Relaxed structures from a DFT study of a free-standing (010) film of 6 cation layers cut from monoclinic (P21/c) Hf0.5Zr0.5O2; Hf and Zr in alternate planes, with 4 H2O taken up on each face per 27 Å² cell

They can include metastable forms, forms that only their symmetry keeps from distorting, and reference structures, such as a clean host or a free molecule. Many lattices were held, and may come from another functional. Learned potentials proposed many of the starting structures, and made any amorphous part.

A film (16 H, 6 Hf, 32 O and 6 Zr atoms), relaxed in r2SCAN+rVV10:
60
Lattice="5.1073 0 0 0.8419 5.2008 0 0 0 36.6" pbc="T T F"
H 0.242 0.828 7.021
O 0.29 0.021 7.543
H 2.901 4.535 7.69
H 4.489 4.477 7.764
O 3.66 4.129 8.149
H 0.37 0.349 8.503
H 3.224 2.886 9.688
H 3.681 4.87 9.724
O 0.428 0.76 10.008
H 4.67 1.213 10.113
O 3.32 2.396 10.517
H 1.165 4.215 10.491
O 3.633 5.044 10.688
O 0.855 3.411 10.957
Zr 1.659 1.469 11.525
Hf 4.227 3.646 12.088
O 5.011 1.722 12.61
O 2.275 0.066 13.087
O 2.691 2.667 13.163
O 5.425 4.315 13.603
Zr 3.864 1.056 14.196
Hf 2.065 4.09 14.644
O 0.512 0.815 15.234
O 3.216 2.486 15.677
O 3.637 5.065 15.775
O 0.915 3.428 16.196
Zr 1.647 1.485 16.81
Hf 4.277 3.658 17.241
O 4.985 1.725 17.829
O 2.289 0.06 18.291
O 2.709 2.683 18.376
O 5.432 4.316 18.795
Zr 3.859 1.059 19.414
Hf 2.072 4.088 19.845
O 0.519 0.819 20.429
O 3.215 2.488 20.892
O 3.638 5.066 20.99
O 0.91 3.429 21.394
Zr 1.639 1.49 22.012
Hf 4.28 3.657 22.458
O 4.984 1.727 23.029
O 2.268 0.046 23.504
O 2.698 2.689 23.576
O 5.446 4.312 24.018
Zr 3.807 1.042 24.572
Hf 2.081 4.063 25.121
O 0.45 0.779 25.699
O 3.176 2.436 25.979
H 0.766 1.592 26.145
O 3.724 4.963 26.14
H 5.073 3.789 26.499
O 0.834 3.342 26.598
H 3.199 2.255 26.942
H 2.781 0.244 26.974
H 0.753 2.924 28.104
O 3.184 1.484 28.511
H 4.014 1.848 28.878
H 2.424 1.899 28.96
O 0.655 2.602 29.064
H 0.604 3.413 29.579

A film (16 H, 6 Hf, 32 O and 6 Zr atoms), relaxed in r2SCAN+rVV10:
60
Lattice="5.1073 0 0 0.8419 5.2008 0 0 0 35.7" pbc="T T F"
H 1.654 3.548 7.01
H 4.209 3.867 7.036
O 0.754 3.395 7.358
O 3.306 3.977 7.396
H 0.735 2.474 7.72
H 3.286 3.309 8.127
H 0.61 0.357 8.44
H 3.625 4.938 8.825
O 0.562 1.208 8.887
H 0.93 3.683 9.18
H 4.037 1.796 9.36
O 3.371 2.471 9.627
O 3.666 5.132 9.786
O 0.963 3.555 10.148
Zr 1.674 1.522 10.636
Hf 4.24 3.713 11.19
O 5.033 1.767 11.718
O 2.297 0.121 12.193
O 2.706 2.724 12.267
O 5.436 4.352 12.719
Zr 3.884 1.109 13.301
Hf 2.082 4.139 13.752
O 0.531 0.865 14.339
O 3.235 2.535 14.783
O 3.655 5.114 14.884
O 0.937 3.478 15.308
Zr 1.666 1.533 15.918
Hf 4.295 3.707 16.349
O 5.004 1.772 16.935
O 2.308 0.107 17.399
O 2.728 2.729 17.484
O 5.45 4.361 17.905
Zr 3.878 1.105 18.521
Hf 2.09 4.133 18.954
O 0.538 0.865 19.536
O 3.233 2.531 20
O 3.657 5.11 20.098
O 0.928 3.474 20.504
Zr 1.657 1.534 21.121
Hf 4.297 3.698 21.566
O 5.002 1.767 22.138
O 2.285 0.085 22.612
O 2.716 2.729 22.686
O 5.463 4.35 23.13
Zr 3.824 1.079 23.681
Hf 2.098 4.1 24.232
O 0.468 0.816 24.808
O 3.191 2.471 25.089
O 3.742 4.998 25.248
H 0.786 1.628 25.255
H 5.092 3.828 25.612
O 0.853 3.381 25.713
H 2.802 0.274 26.086
H 3.207 2.284 26.051
H 0.758 2.941 27.211
O 3.183 1.491 27.613
H 4.013 1.853 27.98
H 2.423 1.904 28.064
O 0.653 2.607 28.166
H 0.602 3.412 28.69

A film (16 H, 6 Hf, 32 O and 6 Zr atoms), relaxed in r2SCAN+rVV10:
60
Lattice="5.1073 0 0 0.8419 5.2008 0 0 0 36.2" pbc="T T F"
H 0.24 0.812 6.993
O 0.289 0.01 7.522
H 2.901 4.521 7.664
H 4.49 4.465 7.738
O 3.661 4.115 8.12
H 0.377 0.346 8.477
H 3.249 2.897 9.659
H 3.694 4.878 9.695
O 0.452 0.775 9.978
H 4.694 1.227 10.085
O 3.344 2.411 10.491
H 1.19 4.23 10.462
O 3.656 5.058 10.658
O 0.879 3.426 10.926
Zr 1.684 1.485 11.495
Hf 4.252 3.662 12.059
O 5.036 1.739 12.581
O 2.3 0.084 13.057
O 2.715 2.684 13.134
O 5.45 4.332 13.576
Zr 3.887 1.075 14.167
Hf 2.09 4.11 14.615
O 0.538 0.837 15.203
O 3.241 2.508 15.648
O 3.661 5.087 15.747
O 0.941 3.452 16.17
Zr 1.67 1.508 16.781
Hf 4.301 3.68 17.214
O 5.007 1.746 17.798
O 2.313 0.082 18.261
O 2.733 2.705 18.348
O 5.454 4.336 18.772
Zr 3.88 1.083 19.387
Hf 2.098 4.113 19.815
O 0.549 0.849 20.39
O 3.236 2.516 20.863
O 3.663 5.092 20.96
O 0.938 3.463 21.374
Zr 1.654 1.517 21.981
Hf 4.308 3.683 22.432
O 4.985 1.734 22.979
O 2.283 0.076 23.464
O 2.723 2.721 23.561
O 5.466 4.329 24.006
Zr 3.805 1.087 24.558
Hf 2.116 4.114 25.079
O 0.581 0.936 25.53
O 3.199 2.507 25.982
O 3.748 5.052 26.093
H 4.42 4.409 26.405
H 0.638 1.092 26.487
O 0.979 3.841 26.836
H 3.156 2.293 26.931
H 0.974 2.961 27.224
H 1.184 5.085 27.889
O 0.479 0.777 28.327
H 4.698 1.089 28.576
H 2.091 1.375 28.647
O 2.957 1.843 28.697
H 2.789 2.64 29.207
